Relaxed point defects in PbSr7O8 (Fm-3m)

Each is one defect in a periodic cell, named by the atoms that it adds and removes. Nearby atoms may have rearranged, and its site needn't be the most stable one. Unless it was free, the lattice is the bulk crystal's, which may come from another functional.

One O vacancy (O31Pb4Sr28, charge +2), loosely relaxed in r2SCAN:
63
Lattice="0 10.3305 0 -10.3305 0 0 0 0 10.3305" pbc="T T T"
Sr -2.559 2.631 0
O -0.015 2.574 -0.001
Sr -7.747 2.76 0
O -7.858 5.166 0.002
Pb -5.101 5.177 0.002
O -2.597 5.166 0.001
Sr -0.05 5.166 0.002
Sr -7.757 7.573 0
Sr -2.55 7.699 0
O -0.014 7.735 0
O -5.197 10.329 2.449
O -7.76 2.547 2.544
O -0.008 5.163 2.534
O -7.76 7.789 2.544
Sr -2.557 0.004 2.63
O -0.018 0.001 2.592
Sr -5.171 2.576 2.579
O -2.596 2.574 2.57
Sr -0.014 2.584 2.589
Sr -7.758 5.167 2.62
O -5.174 5.166 2.602
Sr -2.592 5.17 2.607
Sr -0.013 7.745 2.585
Sr -5.171 7.753 2.582
O -2.595 7.766 2.57
Sr -7.751 0.002 2.76
O -7.858 0.001 5.168
Pb -5.101 0.003 5.179
O -2.597 -0.001 5.168
Sr -0.049 0.003 5.165
O -0.007 2.532 5.165
Sr -7.757 2.62 5.165
O -5.173 2.609 5.166
Sr -2.591 2.605 5.165
O -7.691 5.166 5.165
Sr -5.162 5.168 5.162
O -2.619 5.164 5.164
Pb -0.038 5.168 5.16
Sr -7.759 7.712 5.164
O -5.173 7.725 5.167
Sr -2.59 7.722 5.165
O -0.007 7.807 5.167
Sr -7.753 0.002 7.572
Sr -2.55 0.005 7.699
Sr -0.014 2.59 7.741
Sr -7.758 5.167 7.711
O -5.174 5.166 7.718
Sr -2.589 5.17 7.723
Sr -5.171 7.743 7.747
Sr -0.014 7.739 7.745
O -0.015 0.001 7.756
O -7.76 2.547 7.787
Sr -5.171 2.585 7.75
O -2.596 2.574 7.761
O -0.007 5.163 7.806
O -7.761 7.789 7.787
O -2.596 7.766 7.761
O -5.192 10.329 7.842
O -2.32 0 10.329
Pb -0.018 0.015 10.325
O -5.19 2.46 10.327
O -5.187 7.851 10.328
Sr -4.873 10.328 10.322

One O vacancy (O31Pb4Sr28, charge +1, atomic moments summing to 0.4 μB), relaxed in r2SCAN:
63
Lattice="0 10.3305 0 -10.3305 0 0 0 0 10.3305" pbc="T T T"
Sr -2.568 2.592 0.002
Sr -7.739 2.722 0
O -7.867 5.167 0
Pb -5.104 5.172 0.004
Sr -0.049 5.163 0.003
Sr -7.744 7.614 0.002
Sr -2.557 7.744 0.004
O -5.178 0.001 2.507
O -0.002 5.167 2.542
Sr -2.563 -0.001 2.586
O -0.001 0.004 2.623
O -7.749 2.568 2.568
Sr -5.165 2.584 2.58
O -2.586 2.578 2.58
Sr -0.004 2.583 2.581
Sr -7.749 5.165 2.605
O -5.159 5.169 2.616
Sr -2.579 5.165 2.595
O -7.752 7.763 2.569
Sr -5.168 7.751 2.581
O -2.588 7.753 2.582
Sr -0.008 7.753 2.576
Sr -7.741 0 2.718
O -7.868 0.002 5.165
Pb -5.103 0.001 5.172
O -2.606 0.003 5.163
Sr -0.049 -0.001 5.167
O -0.005 2.536 5.163
Sr -7.752 2.608 5.166
O -5.162 2.618 5.164
Sr -2.582 2.603 5.167
O -7.686 5.167 5.163
Sr -5.156 5.165 5.166
O -2.613 5.168 5.161
Pb -0.024 5.165 5.165
Sr -7.749 7.726 5.167
O -5.158 7.712 5.162
Sr -2.578 7.734 5.169
O -0.002 7.794 5.162
Sr -7.742 0 7.609
Sr -2.563 -0.001 7.737
O -0.001 0.004 7.717
Sr -5.163 2.588 7.747
Sr -0.003 2.587 7.745
Sr -7.752 5.165 7.722
O -5.161 5.168 7.712
Sr -2.581 5.165 7.727
Sr -5.167 7.747 7.742
Sr -0.006 7.751 7.747
O -5.177 0.002 7.812
O -7.748 2.568 7.764
O -2.584 2.578 7.755
O -0.004 5.167 7.798
O -7.751 7.763 7.765
O -2.587 7.752 7.756
Pb -10.313 0.009 10.329
O -2.582 0.002 10.326
O -5.177 2.503 10.328
O -0.001 2.611 10.328
O -2.606 5.168 10.328
O -10.329 7.702 10.327
O -5.173 7.809 10.327
Sr -5.041 10.327 10.329

One Sr vacancy (O32Pb4Sr27, charge -2), relaxed in r2SCAN:
63
Lattice="0 10.3305 0 -10.3305 0 0 0 0 10.3305" pbc="T T T"
O -7.695 0.016 0.009
Sr -5.163 0.018 0.013
O -2.629 0.013 0.008
Pb -5.166 5.129 0.04
O -2.533 5.145 0.014
O -7.783 5.15 0.012
Sr -7.77 7.746 0.016
Sr -2.552 7.74 0.018
Pb -10.327 0.116 0.108
Sr -7.807 2.58 0.069
Sr -2.516 2.576 0.065
Sr -10.326 5.078 0.082
O -10.326 10.186 2.533
Sr -7.808 0.074 2.573
Sr -2.513 0.074 2.57
O -7.572 2.584 2.58
Sr -5.165 2.585 2.578
O -2.753 2.585 2.579
Sr -7.813 5.093 2.583
Sr -2.511 5.097 2.583
O -5.162 5.181 2.585
O -10.327 5.315 2.619
Sr -10.327 7.748 2.579
Sr -5.161 7.75 2.577
O -7.725 7.75 2.58
O -2.597 7.751 2.581
O -5.16 10.318 2.57
O -7.789 0.021 5.142
Pb -5.157 0.043 5.117
O -2.538 0.02 5.141
Sr -10.326 0.089 5.075
Sr -7.807 2.59 5.089
Sr -2.515 2.591 5.09
Pb -10.327 5.056 5.053
O -7.695 5.154 5.147
Sr -5.162 5.153 5.143
O -2.628 5.153 5.147
Sr -7.771 7.756 5.144
Sr -2.553 7.753 5.145
O -5.161 2.599 5.173
O -5.161 7.675 5.159
O -10.328 7.894 5.161
O -10.327 2.628 5.305
O -10.328 0 7.599
Sr -7.769 0.018 7.737
Sr -2.554 0.023 7.738
Sr -10.327 2.583 7.743
O -7.725 2.583 7.743
Sr -5.161 2.582 7.742
O -2.598 2.587 7.744
Sr -7.766 5.147 7.746
O -5.161 5.166 7.663
Sr -2.554 5.151 7.749
O -7.744 7.748 7.745
Sr -5.167 7.747 7.742
O -2.59 7.752 7.747
Sr -0.002 7.75 7.743
O -5.161 0 7.821
O -10.325 5.167 7.882
O -10.327 2.538 10.181
O -5.161 2.571 10.312
O -10.325 7.602 10.325
O -5.162 7.825 10.326

One Sr vacancy (O32Pb4Sr27, charge -1, atomic moments summing to 0.9 μB), relaxed in r2SCAN:
63
Lattice="0 10.3305 0 -10.3305 0 0 0 0 10.3305" pbc="T T T"
O -7.792 0.007 0.002
Sr -5.161 0.008 0.003
O -2.532 0.008 0
O -7.804 5.144 0.021
Pb -5.162 5.128 0.036
O -2.515 5.143 0.02
Sr -7.762 7.733 0.013
Sr -2.563 7.733 0.013
Pb -10.327 0.1 0.09
Sr -7.783 2.582 0.07
Sr -2.541 2.583 0.069
Sr -10.326 5.084 0.102
O -10.327 10.212 2.39
O -5.164 10.317 2.542
Sr -7.786 0.078 2.576
Sr -2.54 0.079 2.575
O -7.56 2.581 2.573
Sr -5.158 2.59 2.584
O -2.76 2.581 2.573
Sr -7.793 5.096 2.591
Sr -2.532 5.097 2.59
O -5.162 5.184 2.583
O -10.327 5.318 2.629
Sr -10.328 7.75 2.598
Sr -5.164 7.745 2.586
O -7.734 7.761 2.576
O -2.593 7.762 2.576
Pb -10.326 5.027 5.021
O -7.805 0.026 5.137
Pb -5.159 0.039 5.12
O -2.516 0.026 5.138
Sr -10.325 0.109 5.082
Sr -7.791 2.596 5.089
Sr -2.534 2.597 5.089
O -7.698 5.15 5.145
O -2.623 5.151 5.145
Sr -7.773 7.75 5.141
Sr -2.553 7.75 5.143
O -10.328 7.959 5.149
O -5.163 2.595 5.177
Sr -5.16 5.159 5.152
O -5.163 7.687 5.162
O -10.327 2.632 5.307
Sr -7.759 0.019 7.727
Sr -2.564 0.018 7.727
Sr -10.329 2.605 7.741
Sr -5.164 2.591 7.739
Sr -7.771 5.148 7.746
Sr -2.553 5.147 7.745
O -5.163 5.168 7.678
Sr -10.325 7.73 7.728
Sr -5.159 7.743 7.739
O -2.577 7.749 7.745
O -7.742 7.75 7.744
O -10.327 10.329 7.7
O -5.161 0 7.829
O -7.735 2.581 7.753
O -2.593 2.581 7.752
O -10.326 5.155 7.952
O -10.327 2.399 10.201
O -5.161 2.544 10.312
O -10.326 7.7 10.325
O -5.163 7.833 10.326

One Pb vacancy (O32Pb3Sr28, charge -2), loosely relaxed in r2SCAN:
63
Lattice="0 10.3305 0 -10.3305 0 0 0 0 10.3305" pbc="T T T"
O -2.744 0.001 0.005
Sr -7.813 2.51 0
Sr -2.507 2.515 -0.001
Sr 0 5.171 -0.001
O 0 7.587 0.004
O -5.166 7.772 0.001
Sr -7.81 0.003 2.511
Sr -2.503 0.005 2.517
Sr -0.01 2.512 2.512
Sr -0.005 7.817 2.516
O -5.159 -0.001 2.56
O -7.758 2.588 2.584
Sr -5.177 2.566 2.564
O -2.594 2.589 2.583
O -10.32 5.164 2.559
Sr -7.753 5.17 2.565
O -5.155 5.165 2.634
Sr -2.555 5.171 2.564
O -7.753 7.75 2.582
Sr -5.172 7.763 2.567
O -2.59 7.752 2.575
O -10.323 0 2.743
Pb -5.165 0.006 5.162
Sr 0 0.007 5.157
O -10.323 2.565 5.163
Sr -7.757 2.562 5.166
O -5.158 2.64 5.164
Sr -2.557 2.561 5.164
O -7.699 5.162 5.164
Sr -5.171 5.171 5.165
O -2.64 5.162 5.164
Pb -0.005 5.172 5.165
O -5.159 7.7 5.165
O -10.324 7.777 5.17
Sr -7.758 7.761 5.163
Sr -2.56 7.76 5.156
O -7.77 10.327 5.162
O -2.558 10.326 5.17
O -0.002 10.328 7.575
O -7.746 2.591 7.748
O -2.583 2.587 7.747
O -5.163 5.166 7.695
O -2.58 7.75 7.738
O -7.743 7.754 7.746
Sr -7.82 0.007 7.815
O -5.167 0 7.771
Sr -2.516 0.003 7.822
Sr -10.329 2.509 7.816
Sr -5.165 2.566 7.763
O -10.327 5.163 7.769
Sr -7.761 5.173 7.763
Sr -2.564 5.17 7.763
Sr -10.327 7.815 7.822
Sr -5.16 7.764 7.765
Sr -5.161 0.001 10.329
O -5.158 2.56 10.329
O -10.324 2.752 10.329
O -7.77 5.165 10.329
Pb -5.166 5.167 10.329
O -2.558 5.166 10.329
Sr -7.819 7.817 10.329
Sr -2.511 7.821 10.322
O -7.579 10.329 10.328

One interstitial O atom (O33Pb4Sr28, charge -2), relaxed in r2SCAN:
65
Lattice="0 10.3305 0 -10.3305 0 0 0 0 10.3305" pbc="T T T"
Pb -5.233 5.227 0.045
O -5.2 7.699 -0.001
Sr -7.808 7.807 0.016
Pb -0.164 0.158 0.168
O -1.393 1.387 1.394
O -10.323 5.15 2.473
Sr -10.329 7.695 2.545
O -5.153 10.32 2.467
Sr -10.325 2.638 2.636
O -7.759 2.594 2.595
Sr -5.202 2.577 2.582
Sr -7.772 5.168 2.593
O -5.227 5.225 2.59
Sr -2.579 5.193 2.58
O -7.714 7.709 2.594
Sr -5.173 7.768 2.594
O -2.599 7.752 2.598
Sr -7.697 10.324 2.55
Sr -2.641 10.32 2.64
O -10.072 10.07 2.715
O -2.89 2.883 2.885
Sr -5.143 5.138 5.141
Sr -10.299 10.296 5.115
Pb -5.233 0.042 5.23
O -10.327 2.471 5.151
Sr -7.774 2.592 5.169
O -5.23 2.59 5.228
Sr -2.585 2.583 5.196
O -7.663 5.176 5.177
O -2.594 5.227 5.226
Pb -0.045 5.229 5.234
Sr -7.743 7.741 5.167
O -5.178 7.657 5.178
O 0.001 7.699 5.196
Sr -2.594 7.772 5.173
O -7.701 10.327 5.201
O -2.472 10.325 5.152
O -10.328 10.326 7.552
O -5.201 0 7.695
Sr -10.326 2.545 7.699
O -7.714 2.589 7.712
O -10.329 5.198 7.7
Sr -7.742 5.161 7.742
O -5.178 5.179 7.661
Sr -5.169 7.744 7.744
O -2.595 7.707 7.715
Sr -2.549 10.319 7.698
Sr -7.808 0.01 7.808
Sr -5.172 2.596 7.772
O -2.595 2.589 7.756
Sr -2.595 5.164 7.771
O -7.754 7.747 7.753
Sr -0.017 7.805 7.802
O -10.081 2.716 10.075
O -2.718 10.078 10.074
Sr -7.703 2.549 10.325
O -5.153 2.471 10.323
Sr -2.638 2.639 10.327
Sr -10.3 5.114 10.299
O -7.705 5.2 10.328
O -2.477 5.153 10.322
O -0.001 7.553 10.326
Sr -2.549 7.7 10.328
O -7.554 10.329 10.329
Sr -5.117 10.295 10.293

One interstitial O atom (O33Pb4Sr28, charge -1, atomic moments summing to 0.9 μB), loosely relaxed in r2SCAN:
65
Lattice="0 10.3305 0 -10.3305 0 0 0 0 10.3305" pbc="T T T"
O -7.651 0.001 0
Pb -5.223 5.218 0.024
O -0.004 7.652 0
Sr -7.797 7.795 0.012
Pb -0.18 0.172 0.184
O -1.501 1.488 1.502
O -10.311 5.161 2.473
O -5.165 10.311 2.467
O -7.723 2.588 2.591
Sr -5.2 2.563 2.563
Sr -7.75 5.172 2.59
O -5.186 5.186 2.597
Sr -2.562 5.196 2.561
Sr -10.321 7.711 2.558
O -7.718 7.711 2.594
O -2.594 7.718 2.595
Sr -5.18 7.75 2.589
Sr -7.712 10.315 2.559
Sr -10.252 2.661 2.658
O -10.119 10.119 2.693
Sr -2.67 10.243 2.663
O -2.779 2.778 2.778
Sr -5.148 5.141 5.147
Sr -10.296 10.293 5.136
Pb -5.225 0.017 5.228
O -10.314 2.47 5.161
Sr -7.753 2.592 5.176
O -5.189 2.595 5.187
Sr -2.566 2.564 5.2
O -7.673 5.174 5.174
O -2.602 5.186 5.184
Pb -0.023 5.218 5.226
O -10.329 7.709 5.197
Sr -7.743 7.742 5.17
O -5.176 7.666 5.173
Sr -2.592 7.75 5.181
O -7.711 10.328 5.199
O -2.47 10.311 5.161
O -0.002 -0.001 7.645
Sr -10.316 2.557 7.715
O -7.714 2.59 7.716
O -2.588 2.587 7.723
Sr -7.744 5.166 7.742
O -5.177 5.175 7.67
Sr -2.594 5.172 7.748
O 0.001 5.199 7.711
Sr -5.17 7.741 7.74
O -2.594 7.712 7.718
O -5.203 10.329 7.707
Sr -2.56 10.315 7.711
Sr -7.801 0.006 7.796
Sr -5.173 2.593 7.75
O -7.751 7.748 7.752
Sr -0.011 7.796 7.793
O -10.129 2.7 10.126
O -2.701 10.123 10.119
O -5.165 2.469 10.311
Sr -7.719 2.559 10.319
Sr -2.661 2.658 10.253
Sr -10.297 5.139 10.296
O -7.715 5.199 10.326
O -2.475 5.161 10.309
O -5.201 7.709 10.326
Sr -2.56 7.713 10.321
Sr -5.14 10.292 10.294

One interstitial Sr atom (O32Pb4Sr29, charge +2), relaxed in r2SCAN:
65
Lattice="0 10.3305 0 -10.3305 0 0 0 0 10.3305" pbc="T T T"
O -2.764 0.004 0.006
Sr -7.79 2.586 -0.001
O -0.01 2.758 0.013
Sr -2.589 7.788 0.001
Sr -1.228 1.217 1.223
O -10.31 5.282 2.489
O -5.287 10.308 2.482
Sr -7.791 0.001 2.591
O -7.759 2.606 2.605
Sr -5.208 2.581 2.587
O -2.6 2.596 2.594
Sr -7.714 5.214 2.594
O -5.175 5.175 2.615
Sr -2.583 5.205 2.588
Sr -5.22 7.712 2.594
O -7.757 7.752 2.559
O -2.612 7.755 2.607
Sr -0.007 7.789 2.589
O -0.01 0.009 2.759
Sr -10.132 2.932 2.936
Sr -2.939 10.127 2.941
O -10.319 7.723 5.145
Sr -7.726 7.724 5.147
O -7.723 10.318 5.148
Sr -7.715 2.591 5.213
O -5.177 2.619 5.18
Sr -2.582 2.579 5.201
O -7.712 5.161 5.164
Sr -5.163 5.157 5.153
O -2.624 5.173 5.179
O -5.162 7.708 5.164
Sr -2.59 7.712 5.214
Sr -10.326 10.323 5.194
O -10.31 2.488 5.287
Pb -10.328 5.253 5.255
Pb -5.258 10.324 5.254
O -2.487 10.307 5.288
Sr -10.31 7.64 7.646
Sr -7.645 10.307 7.648
Sr -5.219 2.59 7.718
O -2.613 2.609 7.75
O -10.32 5.14 7.721
Sr -7.728 5.147 7.728
O -5.163 5.161 7.707
Sr -2.591 5.216 7.72
O -7.727 7.724 7.725
Sr -5.15 7.725 7.729
O -10.193 10.19 7.716
O -5.145 10.318 7.716
Sr -2.587 0.004 7.792
O -7.758 2.559 7.752
Sr -0.008 2.584 7.794
O -2.562 7.754 7.752
Pb -9.93 9.927 9.925
Sr -2.934 2.933 10.124
O -10.195 7.715 10.193
O -7.719 10.192 10.195
O -5.284 2.485 10.312
O -7.726 5.143 10.321
Sr -10.328 5.195 10.323
Pb -5.257 5.252 10.323
O -2.491 5.282 10.314
Sr -7.647 7.644 10.308
O -5.146 7.72 10.321
Sr -5.199 10.322 10.32

One interstitial Sr atom (O32Pb4Sr29, charge +1, atomic moments summing to 0.6 μB), relaxed in r2SCAN:
65
Lattice="0 10.3305 0 -10.3305 0 0 0 0 10.3305" pbc="T T T"
O -7.588 0.022 0.023
Sr -5.179 0.004 0.009
Sr -7.789 2.573 0.009
Sr -0.008 5.172 0.009
O -0.024 7.581 0.023
Sr -2.576 7.788 0.009
Sr -1.121 1.116 1.118
O -10.322 5.253 2.539
O -5.257 10.321 2.537
Sr -7.789 0.003 2.573
O -7.756 2.621 2.627
Sr -5.206 2.589 2.587
O -2.558 2.553 2.556
Sr -7.725 5.212 2.584
O -5.172 5.172 2.634
Sr -2.589 5.2 2.585
O -7.75 7.746 2.56
Sr -5.216 7.725 2.583
O -2.624 7.752 2.625
Sr -0.008 7.787 2.575
O -10.327 10.327 2.767
Sr -10.172 2.895 2.895
Sr -2.899 10.167 2.897
Sr -7.734 7.731 5.146
Sr -0.008 0.002 5.177
Sr -7.725 2.584 5.216
O -5.173 2.63 5.172
Sr -2.588 2.587 5.206
O -7.712 5.156 5.159
Sr -5.166 5.162 5.166
O -2.635 5.17 5.169
O -10.322 7.741 5.167
O -5.159 7.708 5.157
Sr -2.586 7.723 5.216
O -7.744 10.321 5.166
O -10.32 2.536 5.252
Pb -10.322 5.249 5.254
Pb -5.254 10.318 5.255
O -2.538 10.319 5.254
O -0.027 0.026 7.587
Sr -5.217 2.583 7.724
Sr -7.735 5.145 7.734
O -10.323 5.166 7.742
O -5.161 5.155 7.714
Sr -2.587 5.213 7.722
Sr -10.307 7.659 7.662
O -7.682 7.679 7.68
Sr -5.148 7.729 7.731
O -2.561 7.747 7.75
Sr -7.662 10.305 7.66
O -5.168 10.319 7.741
Sr -2.575 0.005 7.787
O -7.751 2.56 7.75
O -2.629 2.624 7.755
Sr -0.01 2.575 7.786
Pb -9.8 9.793 9.796
Sr -2.898 2.895 10.171
O -5.255 2.534 10.319
O -10.325 2.762 10.322
O -7.744 5.164 10.321
Pb -5.254 5.25 10.321
O -2.538 5.253 10.318
Sr -7.664 7.658 10.305
O -5.168 7.741 10.319
O -2.77 10.325 10.321

One interstitial Pb atom (O32Pb5Sr28, charge +4), loosely relaxed in r2SCAN:
65
Lattice="0 10.3305 0 -10.3305 0 0 0 0 10.3305" pbc="T T T"
Sr -7.765 2.614 0.005
Sr -0.003 5.214 0
Sr -2.613 7.77 0.007
O -2.728 0.14 0.135
O -0.139 2.722 0.138
Pb -1.104 1.1 1.101
O -2.363 2.353 2.357
O -10.324 5.31 2.48
O -5.319 10.323 2.475
Sr -7.77 0.005 2.615
O -7.759 2.598 2.598
Sr -5.257 2.579 2.578
Sr -7.714 5.226 2.601
O -5.149 5.151 2.601
Sr -2.577 5.251 2.576
Sr -5.228 7.715 2.6
O -7.776 7.773 2.559
O -2.599 7.755 2.6
Sr -0.006 7.761 2.612
O -0.141 0.137 2.724
Sr -10.137 2.966 2.971
Sr -2.977 10.133 2.973
O -2.604 5.15 5.148
O -10.326 7.753 5.137
O -7.749 10.321 5.139
Sr -10.327 0.001 5.216
Sr -7.715 2.597 5.225
O -5.152 2.599 5.15
Sr -5.152 5.145 5.15
O -7.715 5.154 5.157
Sr -7.722 7.716 5.157
O -5.159 7.709 5.156
Sr -2.603 7.712 5.228
O -10.325 2.481 5.315
Sr -2.58 2.577 5.257
Pb -10.324 5.261 5.261
Pb -5.259 10.318 5.26
O -2.478 10.321 5.315
Sr -10.32 7.616 7.618
Sr -7.62 10.315 7.62
Sr -5.23 2.606 7.713
Sr -7.717 5.156 7.719
O -5.155 5.16 7.714
Sr -2.599 5.221 7.712
Sr -5.161 7.723 7.72
O -5.139 10.327 7.744
O -7.779 2.556 7.775
O -2.603 2.594 7.759
Sr -0.009 2.61 7.766
O -10.322 5.134 7.75
O -7.755 7.75 7.752
O -2.562 7.769 7.776
O -10.211 10.207 7.76
Sr -2.614 10.329 7.766
Pb -9.869 9.866 9.869
Sr -2.974 2.975 10.136
O -10.21 7.755 10.209
O -7.759 10.21 10.211
O -5.315 2.47 10.322
O -7.754 5.139 10.323
Pb -5.265 5.252 10.323
O -2.481 5.317 10.322
Sr -7.619 7.619 10.317
O -5.138 7.742 10.323
Sr -5.218 10.317 10.326

One interstitial Pb atom (O32Pb5Sr28, charge +2), relaxed in r2SCAN:
65
Lattice="0 10.3305 0 -10.3305 0 0 0 0 10.3305" pbc="T T T"
Sr -7.78 2.592 0.016
Pb -5.258 5.257 0.009
Sr -2.594 7.775 0.009
Pb -1.145 1.133 1.139
O -10.318 5.294 2.47
O -5.293 10.316 2.467
Sr -7.774 0.009 2.592
O -7.783 2.616 2.623
Sr -5.221 2.591 2.589
Sr -7.728 5.217 2.599
O -5.191 5.19 2.614
Sr -2.592 5.217 2.594
Sr -5.226 7.726 2.6
O -7.763 7.754 2.565
O -2.624 7.779 2.617
Sr -0.018 7.779 2.598
O -2.654 2.65 2.652
O -10.294 10.3 2.767
Sr -10.181 2.953 2.953
Sr -2.956 10.176 2.96
Sr -7.73 2.601 5.223
O -5.193 2.613 5.188
Sr -2.595 2.592 5.219
O -7.706 5.167 5.166
Sr -5.156 5.154 5.159
O -2.616 5.189 5.19
O -10.322 7.708 5.154
Sr -7.726 7.725 5.151
O -5.168 7.705 5.167
Sr -2.599 7.725 5.219
Sr -10.323 10.317 5.187
O -7.712 10.323 5.15
Pb -5.261 0.004 5.26
O -10.32 2.467 5.293
Pb -0.007 5.253 5.256
O -2.47 10.317 5.296
Sr -10.32 7.634 7.64
Sr -7.639 10.317 7.637
Sr -5.22 2.599 7.724
O -10.325 5.148 7.71
Sr -7.729 5.15 7.724
O -5.17 5.165 7.708
Sr -2.605 5.221 7.727
O -7.737 7.735 7.736
Sr -5.153 7.721 7.724
O -10.199 10.194 7.697
O -5.153 10.319 7.707
Sr -2.595 0.012 7.779
O -7.758 2.563 7.761
O -2.619 2.62 7.782
Sr -0.011 2.592 7.778
O -2.566 7.757 7.756
Pb -9.889 9.888 9.884
Sr -2.957 2.952 10.18
O -10.197 7.699 10.198
O -7.701 10.194 10.195
O -5.296 2.465 10.315
O -10.301 2.766 10.301
O -7.712 5.149 10.321
Sr -10.321 5.188 10.32
O -2.469 5.291 10.318
Sr -7.639 7.636 10.319
O -5.152 7.707 10.321
Sr -5.193 10.32 10.321
O -2.773 10.292 10.293

One interstitial Pb atom (O32Pb5Sr28, charge +3, atomic moments summing to 0.9 μB), loosely relaxed in r2SCAN:
65
Lattice="0 10.3305 0 -10.3305 0 0 0 0 10.3305" pbc="T T T"
Sr -7.773 2.606 0.013
Pb -5.262 5.253 0
Sr -2.603 7.772 0.008
O -2.752 0.055 0.051
O -0.058 2.744 0.056
Pb -1.142 1.135 1.138
O -2.492 2.485 2.489
O -10.318 5.302 2.485
O -5.305 10.319 2.482
Sr -7.774 0.002 2.602
O -7.757 2.602 2.613
Sr -5.235 2.582 2.575
Sr -7.712 5.217 2.599
O -5.159 5.164 2.611
Sr -2.577 5.229 2.578
Sr -5.229 7.715 2.601
O -7.77 7.759 2.562
O -2.612 7.753 2.607
Sr -0.013 7.773 2.605
O -0.055 0.06 2.748
Sr -10.139 2.961 2.96
Sr -2.967 10.135 2.965
O -10.327 7.734 5.146
O -7.736 10.328 5.144
Sr -7.714 2.603 5.227
O -5.163 2.609 5.158
Sr -2.581 2.578 5.237
O -7.712 5.166 5.162
Sr -5.16 5.151 5.158
O -2.615 5.16 5.16
Sr -7.728 7.729 5.151
O -5.164 7.707 5.164
Sr -2.6 7.712 5.224
Sr -10.328 10.325 5.211
O -10.32 2.483 5.301
Pb -0.001 5.255 5.26
Pb -5.259 10.323 5.26
O -2.485 10.317 5.303
Sr -10.32 7.63 7.634
Sr -7.634 10.311 7.631
Sr -5.224 2.603 7.709
O -10.326 5.142 7.735
Sr -7.727 5.146 7.725
O -5.164 5.165 7.712
Sr -2.602 5.222 7.713
O -7.746 7.738 7.743
Sr -5.155 7.727 7.728
O -10.216 10.211 7.718
O -5.147 10.326 7.731
Sr -2.605 0.007 7.772
O -7.767 2.557 7.77
O -2.61 2.608 7.757
Sr -0.01 2.602 7.77
O -2.565 7.764 7.765
Pb -9.879 9.877 9.877
Sr -2.966 2.961 10.139
O -10.214 7.717 10.214
O -7.719 10.214 10.212
O -5.304 2.477 10.316
O -7.738 5.147 10.324
Sr 0 5.208 10.329
O -2.486 5.301 10.318
Sr -7.632 7.634 10.317
O -5.145 7.728 10.327
Sr -5.212 10.32 10.326

One interstitial Pb atom (O32Pb5Sr28, charge +1, atomic moments summing to 0.7 μB), loosely relaxed in r2SCAN:
65
Lattice="0 10.3305 0 -10.3305 0 0 0 0 10.3305" pbc="T T T"
O -7.589 0.006 0.008
Sr -5.177 0.008 0.011
O -5.252 2.536 0.016
Sr -7.778 2.583 0.019
O -7.747 5.147 0.004
Pb -5.22 5.216 0.029
O -2.54 5.248 0.014
Sr -0.01 5.174 0.012
Sr -7.601 7.598 0.016
O -0.009 7.586 0.007
O -5.15 7.741 0.004
Sr -2.586 7.773 0.026
Pb -0.899 0.889 0.898
O -5.254 0.016 2.539
O -0.019 5.248 2.541
Sr -7.777 0.017 2.584
O -7.814 2.623 2.624
Sr -5.236 2.616 2.615
Sr -7.76 5.194 2.608
O -5.206 5.203 2.639
Sr -2.619 5.234 2.613
O -7.75 7.746 2.562
Sr -5.198 7.757 2.606
O -2.626 7.813 2.631
Sr -0.021 7.773 2.582
O -2.699 2.698 2.7
O -10.276 10.271 2.778
Sr -10.307 2.855 2.855
Sr -2.862 10.306 2.856
O -7.745 0.006 5.148
Sr -7.742 7.74 5.143
O -0.008 7.741 5.147
Pb -5.219 0.022 5.222
O -2.539 0.016 5.248
Sr -0.009 0.007 5.176
O -0.021 2.537 5.249
Sr -7.763 2.609 5.196
O -5.208 2.637 5.203
Sr -2.621 2.616 5.239
O -7.718 5.174 5.175
Sr -5.18 5.177 5.182
O -2.641 5.203 5.2
Pb -0.025 5.215 5.222
O -5.177 7.715 5.173
Sr -2.611 7.757 5.202
Sr -7.601 0.012 7.599
O -0.012 0.01 7.588
Sr -0.015 7.598 7.597
O -5.15 0.005 7.743
O -7.749 2.558 7.749
Sr -7.743 5.14 7.739
O -0.009 5.148 7.745
O -5.179 5.175 7.72
O -7.713 7.71 7.713
Sr -5.143 7.739 7.737
Sr -2.586 0.018 7.771
Sr -5.195 2.61 7.758
O -2.625 2.624 7.816
Sr -0.019 2.584 7.774
Sr -2.614 5.193 7.754
O -2.561 7.746 7.754
Pb -9.676 9.675 9.673
O -10.282 2.777 10.278
Sr -2.857 2.854 10.31
O -2.781 10.273 10.271

O in place of one Sr atom (O33Pb4Sr27, charge +2), loosely relaxed in r2SCAN:
64
Lattice="0 10.3305 0 -10.3305 0 0 0 0 10.3305" pbc="T T T"
Sr -7.737 2.5 0.031
Sr -2.556 2.493 0.025
Pb -5.147 5.102 0.047
Sr -7.769 7.677 0.002
Sr -2.527 7.68 0.002
O -7.949 5.084 0.062
O -2.382 5.067 0.087
Sr -10.324 4.595 0.55
O -10.283 10.16 2.164
Sr -7.693 10.328 2.513
O -5.149 10.288 2.467
Sr -2.6 10.318 2.488
O -7.657 2.549 2.6
O -3.027 2.529 2.588
Sr -5.298 2.558 2.579
Sr -7.733 5.119 2.645
O -5.146 5.158 2.636
Sr -10.317 7.734 2.579
O -7.739 7.735 2.583
Sr -5.161 7.727 2.562
O -2.568 7.725 2.582
O -1.548 2.529 2.696
Sr -2.545 5.095 2.663
O -10.287 5.301 2.896
Sr -0.028 0.821 4.335
O -8.063 0.069 5.066
O -2.367 0.081 5.061
Sr -2.61 2.654 5.146
Pb -5.097 0.003 5.158
Sr -7.701 2.621 5.153
O -5.157 2.675 5.186
Pb -10.296 5.168 5.154
O -7.894 5.186 5.19
Sr -5.165 5.206 5.186
O -2.404 5.179 5.185
O -10.318 7.373 5.176
O -5.136 7.74 5.157
Sr -7.785 7.807 5.152
Sr -2.513 7.788 5.153
O -10.279 2.992 5.319
O -10.32 5.165 7.448
Sr -10.304 2.568 7.739
O -7.728 2.565 7.749
O -2.556 2.564 7.746
O -5.147 5.164 7.687
Sr -10.303 7.724 7.749
O -7.739 7.742 7.738
Sr -5.144 7.732 7.743
O -2.543 7.736 7.74
Sr -7.795 10.326 7.657
O -5.141 10.321 7.729
Sr -2.517 10.32 7.679
Sr -5.149 2.591 7.752
Sr -7.773 5.146 7.797
Sr -2.533 5.145 7.8
O -10.323 10.299 8.11
O -10.297 2.247 10.176
O -5.152 2.491 10.315
O -5.142 7.775 10.314
O -10.316 8.025 10.312
Pb -10.298 10.318 10.317
O -7.899 10.285 10.281
Sr -5.162 10.28 10.272
O -2.401 10.297 10.293
